Relaxed structures: F-43m BP(111)B on P-3m1 ZrSe2(0001)

4 cells of BP(111)B on 3 of ZrSe2(0001), with [1-10] along [1-100]; the film is strained by +2.7% and +2.7% in the plane and −0.6% along its normal. The learned potential PET-MAD placed the film on the substrate, for up to three pairs of terminations. DFT then relaxed up to 6 Å on each side of the interface, with the rest of the substrate held and the rest of the film rigid, and the same atoms of each slab alone.

The interface (36 B, 36 P, 24 Se and 12 Zr atoms), relaxed in r2SCAN+rVV10:
108
Lattice="0 6.5747 0 -5.6939 -3.2873 0 0 0 60.48" pbc="T T F"
Se -5.692 1.095 7.376
Se -1.897 1.095 7.376
Se -3.795 4.383 7.376
Zr -3.801 -0.009 8.939
Zr -1.903 3.279 8.939
Zr -0.005 6.566 8.939
Se -1.899 -1.095 10.496
Se -3.797 2.193 10.496
Se -0.002 2.193 10.496
Se -3.796 -2.192 13.515
Se -1.898 1.096 13.515
Se 0 4.383 13.515
Zr -3.796 0 15.082
Zr 0 0 15.082
Zr -1.898 3.287 15.082
Se -1.898 -1.096 16.65
Se -3.796 2.192 16.65
Se 0 2.192 16.65
Se -3.796 -2.192 19.707
Se -1.898 1.096 19.707
Se 0 4.383 19.707
Zr -3.796 0 21.275
Zr 0 0 21.275
Zr -1.898 3.287 21.275
Se -1.898 -1.096 22.842
Se -3.796 2.192 22.842
Se 0 2.192 22.842
Se -5.642 1.111 25.845
Se -1.948 1.161 25.846
Se -3.837 4.336 25.846
Zr -3.777 -0.085 27.387
Zr -0.113 0.03 27.385
Zr -1.844 3.376 27.386
Se -3.81 2.204 28.923
Se -1.912 -1.084 29.021
Se -0.014 2.203 28.993
B -3.815 2.208 31.018
P -1.919 -1.079 31.983
P -4.708 0.664 32.057
P -2.032 2.208 32.057
P -4.708 3.753 32.057
B -3.769 -1.079 32.607
B -0.993 0.524 32.607
B -0.992 3.894 32.607
B -3.816 2.209 32.984
P -3.82 -1.079 34.628
P -0.969 0.569 34.628
P -0.967 3.851 34.628
P -3.817 2.209 34.831
B -2.859 0.549 35.324
B -0.021 2.209 35.29
B -2.858 3.869 35.325
B -0.039 5.497 35.325
P -2.868 0.566 37.284
P -0.021 2.209 37.284
P -2.868 3.853 37.284
P -0.021 5.497 37.284
B -4.766 -2.722 37.919
B -1.919 -1.078 37.919
B -4.766 0.566 37.919
B -1.919 2.209 37.919
P -4.766 -2.722 39.883
P -1.919 -1.078 39.883
P -4.766 0.566 39.883
P -1.919 2.209 39.883
B -3.817 -1.078 40.518
B -0.97 0.566 40.518
B -3.817 2.209 40.518
B -0.97 3.853 40.518
P -3.817 -1.078 42.481
P -0.97 0.566 42.481
P -3.817 2.209 42.481
P -0.97 3.853 42.481
B -2.868 0.566 43.117
B -0.021 2.209 43.117
B -2.868 3.853 43.117
B -0.021 5.497 43.117
P -2.868 0.566 45.08
P -0.021 2.209 45.08
P -2.868 3.853 45.08
P -0.021 5.497 45.08
B -4.766 -2.722 45.716
B -1.919 -1.078 45.716
B -4.766 0.566 45.716
B -1.919 2.209 45.716
P -4.766 -2.722 47.679
P -1.919 -1.078 47.679
P -4.766 0.566 47.679
P -1.919 2.209 47.679
B -3.817 -1.078 48.315
B -0.97 0.566 48.315
B -3.817 2.209 48.315
B -0.97 3.853 48.315
P -3.819 -1.085 50.278
P -0.964 0.565 50.278
P -3.821 2.212 50.277
P -0.97 3.852 50.282
B -2.867 0.563 50.872
B -0.018 2.202 50.918
B -2.874 3.85 50.921
B -0.02 5.501 50.922
P -2.875 0.57 52.911
P -0.008 2.183 52.962
P -2.921 3.857 52.966
P -0.005 5.541 52.967
B -4.839 0.574 53.13
B -1.891 2.275 53.128
B -1.892 5.442 53.13

The strained slab of F-43m BP(111)B alone (36 B and 36 P atoms), relaxed in r2SCAN+rVV10:
72
Lattice="0 6.5747 0 -5.6939 -3.2873 0 0 0 35.84" pbc="T T F"
B -3.82 2.21 6.994
P -1.922 -1.077 7.553
P -4.732 0.63 7.773
P -1.997 2.21 7.772
P -4.732 3.79 7.773
B -3.733 -1.077 8.33
B -1.016 0.491 8.33
B -1.017 3.929 8.33
B -3.82 2.21 8.711
P -3.823 -1.078 10.344
P -0.972 0.568 10.344
P -0.972 3.851 10.345
P -3.821 2.209 10.547
B -2.86 0.545 11.04
B -0.025 2.209 11.01
B -2.86 3.873 11.04
B -0.048 5.497 11.04
P -2.872 0.565 13
P -0.025 2.208 13
P -2.872 3.852 13
P -0.025 5.496 13
B -4.77 -2.722 13.635
B -1.923 -1.079 13.635
B -4.77 0.565 13.635
B -1.923 2.208 13.635
P -4.77 -2.723 15.599
P -1.923 -1.079 15.599
P -4.77 0.565 15.599
P -1.923 2.208 15.599
B -3.821 -1.079 16.234
B -0.974 0.565 16.234
B -3.821 2.208 16.234
B -0.974 3.852 16.234
P -3.821 -1.079 18.198
P -0.974 0.565 18.198
P -3.821 2.208 18.198
P -0.974 3.852 18.198
B -2.872 0.565 18.833
B -0.025 2.208 18.833
B -2.872 3.852 18.833
B -0.025 5.496 18.833
P -2.872 0.565 20.796
P -0.025 2.208 20.796
P -2.872 3.852 20.796
P -0.025 5.496 20.796
B -4.77 -2.722 21.432
B -1.923 -1.079 21.432
B -4.77 0.565 21.432
B -1.923 2.208 21.432
P -4.77 -2.723 23.395
P -1.923 -1.079 23.395
P -4.77 0.565 23.395
P -1.923 2.208 23.395
B -3.821 -1.079 24.031
B -0.974 0.565 24.031
B -3.821 2.208 24.031
B -0.974 3.852 24.031
P -3.823 -1.086 25.994
P -0.968 0.564 25.994
P -3.825 2.211 25.993
P -0.974 3.851 25.998
B -2.871 0.563 26.588
B -0.022 2.201 26.634
B -2.878 3.849 26.637
B -0.024 5.5 26.638
P -2.879 0.569 28.627
P -0.012 2.182 28.678
P -2.925 3.856 28.683
P -0.009 5.54 28.683
B -4.843 0.573 28.846
B -1.895 2.274 28.844
B -1.896 5.442 28.846

The interface (36 B, 36 P, 24 Se and 12 Zr atoms), relaxed in r2SCAN+rVV10:
108
Lattice="0 6.5747 0 -5.6939 -3.2873 0 0 0 61.44" pbc="T T F"
Se -5.692 1.095 6.943
Se -1.897 1.095 6.943
Se -3.795 4.383 6.943
Zr -3.801 -0.009 8.505
Zr -1.903 3.279 8.505
Zr -0.005 6.566 8.505
Se -1.899 -1.095 10.063
Se -3.797 2.193 10.063
Se -0.002 2.193 10.063
Se -3.796 -2.192 13.082
Se -1.898 1.096 13.082
Se 0 4.383 13.082
Zr -3.796 0 14.649
Zr 0 0 14.649
Zr -1.898 3.287 14.649
Se -1.898 -1.096 16.217
Se -3.796 2.192 16.217
Se 0 2.192 16.217
Se -3.796 -2.192 19.274
Se -1.898 1.096 19.274
Se 0 4.383 19.274
Zr -3.796 0 20.841
Zr 0 0 20.841
Zr -1.898 3.287 20.841
Se -1.898 -1.096 22.409
Se -3.796 2.192 22.409
Se 0 2.192 22.409
Se -5.624 0.996 25.42
Se -1.828 0.995 25.422
Se -3.723 4.279 25.423
Zr -3.74 -0.105 26.977
Zr -5.619 3.193 26.981
Zr -1.821 3.171 26.984
Se -3.724 2.084 28.548
Se -1.824 5.376 28.521
Se -5.62 -1.198 28.581
P -2.688 0.294 31.418
P -5.616 1.968 31.413
P -2.699 3.667 31.415
B -4.355 0.777 32.216
B -2.285 1.982 32.216
B -4.363 3.171 32.211
B -1.769 5.263 32.204
P -4.616 0.32 34.097
P -1.763 1.971 34.098
P -4.62 3.616 34.093
P -1.769 5.258 34.115
B -3.663 -1.321 34.735
B -0.821 0.323 34.735
B -0.82 3.618 34.735
B -3.667 1.97 34.754
P -3.666 -1.319 36.706
P -0.819 0.324 36.706
P -3.666 1.968 36.706
P -0.819 3.611 36.706
B -5.564 -1.319 37.342
B -2.717 0.324 37.342
B -5.564 1.968 37.342
B -2.717 3.612 37.342
P -5.564 -1.319 39.305
P -2.717 0.324 39.305
P -5.564 1.968 39.305
P -2.717 3.611 39.305
B -4.615 0.324 39.941
B -1.768 1.968 39.941
B -4.615 3.612 39.941
B -1.768 5.255 39.941
P -4.615 0.324 41.904
P -1.768 1.968 41.904
P -4.615 3.612 41.904
P -1.768 5.255 41.904
B -3.666 -1.319 42.539
B -0.819 0.324 42.539
B -3.666 1.968 42.539
B -0.819 3.612 42.539
P -3.666 -1.319 44.503
P -0.819 0.324 44.503
P -3.666 1.968 44.503
P -0.819 3.611 44.503
B -5.564 -1.319 45.138
B -2.717 0.324 45.138
B -5.564 1.968 45.138
B -2.717 3.612 45.138
P -5.564 -1.319 47.102
P -2.717 0.324 47.102
P -5.564 1.968 47.102
P -2.717 3.611 47.102
B -4.615 0.324 47.737
B -1.768 1.968 47.737
B -4.615 3.612 47.737
B -1.768 5.255 47.737
P -1.78 1.986 49.696
P -4.592 3.614 49.69
P -1.776 5.239 49.691
P -4.613 0.325 49.754
B -0.816 0.324 50.114
B -3.663 -1.316 50.396
B -3.669 1.965 50.395
B -0.814 3.609 50.394
P -0.821 0.326 51.977
P -3.668 -1.317 52.493
P -3.671 1.97 52.493
P -0.816 3.617 52.494
B -2.717 3.617 52.686
B -5.667 -1.5 52.957
B -2.51 0.325 52.951
B -5.671 2.155 52.955
P -0.817 0.325 54.352

The strained slab of F-43m BP(111)B alone (36 B and 36 P atoms), relaxed in r2SCAN+rVV10:
72
Lattice="0 6.5747 0 -5.6939 -3.2873 0 0 0 36" pbc="T T F"
P -1.296 0.469 6.546
P -4.224 2.16 6.546
P -1.295 3.851 6.546
B -2.977 0.94 7.328
B -0.862 2.16 7.328
B -2.976 3.381 7.327
B -0.373 5.448 7.344
P -3.228 0.505 9.217
P -0.36 2.161 9.217
P -3.228 3.815 9.217
P -0.375 5.448 9.25
B -5.121 -2.775 9.86
B -2.269 -1.127 9.86
B -5.121 0.521 9.86
B -2.271 2.16 9.861
P -5.119 -2.771 11.828
P -2.272 -1.128 11.828
P -5.119 0.516 11.828
P -2.272 2.16 11.828
B -4.17 -1.127 12.464
B -1.323 0.516 12.464
B -4.17 2.16 12.464
B -1.323 3.804 12.464
P -4.17 -1.128 14.427
P -1.323 0.516 14.427
P -4.17 2.16 14.427
P -1.323 3.803 14.427
B -3.221 0.516 15.063
B -0.374 2.16 15.063
B -3.221 3.804 15.063
B -0.374 5.447 15.063
P -3.221 0.516 17.026
P -0.374 2.16 17.026
P -3.221 3.803 17.026
P -0.374 5.447 17.026
B -5.118 -2.771 17.662
B -2.272 -1.127 17.662
B -5.118 0.516 17.662
B -2.272 2.16 17.662
P -5.119 -2.771 19.625
P -2.272 -1.128 19.625
P -5.119 0.516 19.625
P -2.272 2.16 19.625
B -4.17 -1.127 20.26
B -1.323 0.516 20.26
B -4.17 2.16 20.26
B -1.323 3.804 20.26
P -4.17 -1.128 22.224
P -1.323 0.516 22.224
P -4.17 2.16 22.224
P -1.323 3.803 22.224
B -3.221 0.516 22.859
B -0.374 2.16 22.859
B -3.221 3.804 22.859
B -0.374 5.447 22.859
P -0.386 2.178 24.818
P -3.198 3.806 24.812
P -0.382 5.431 24.813
P -3.219 0.516 24.876
B -5.116 -2.772 25.236
B -2.269 -1.125 25.518
B -5.113 0.513 25.515
B -2.275 2.157 25.517
P -5.12 -2.77 27.098
P -2.274 -1.125 27.614
P -5.115 0.521 27.616
P -2.277 2.162 27.615
B -1.323 3.809 27.808
B -4.273 -1.309 28.079
B -1.116 0.517 28.073
B -4.277 2.347 28.077
P -5.116 -2.77 29.474
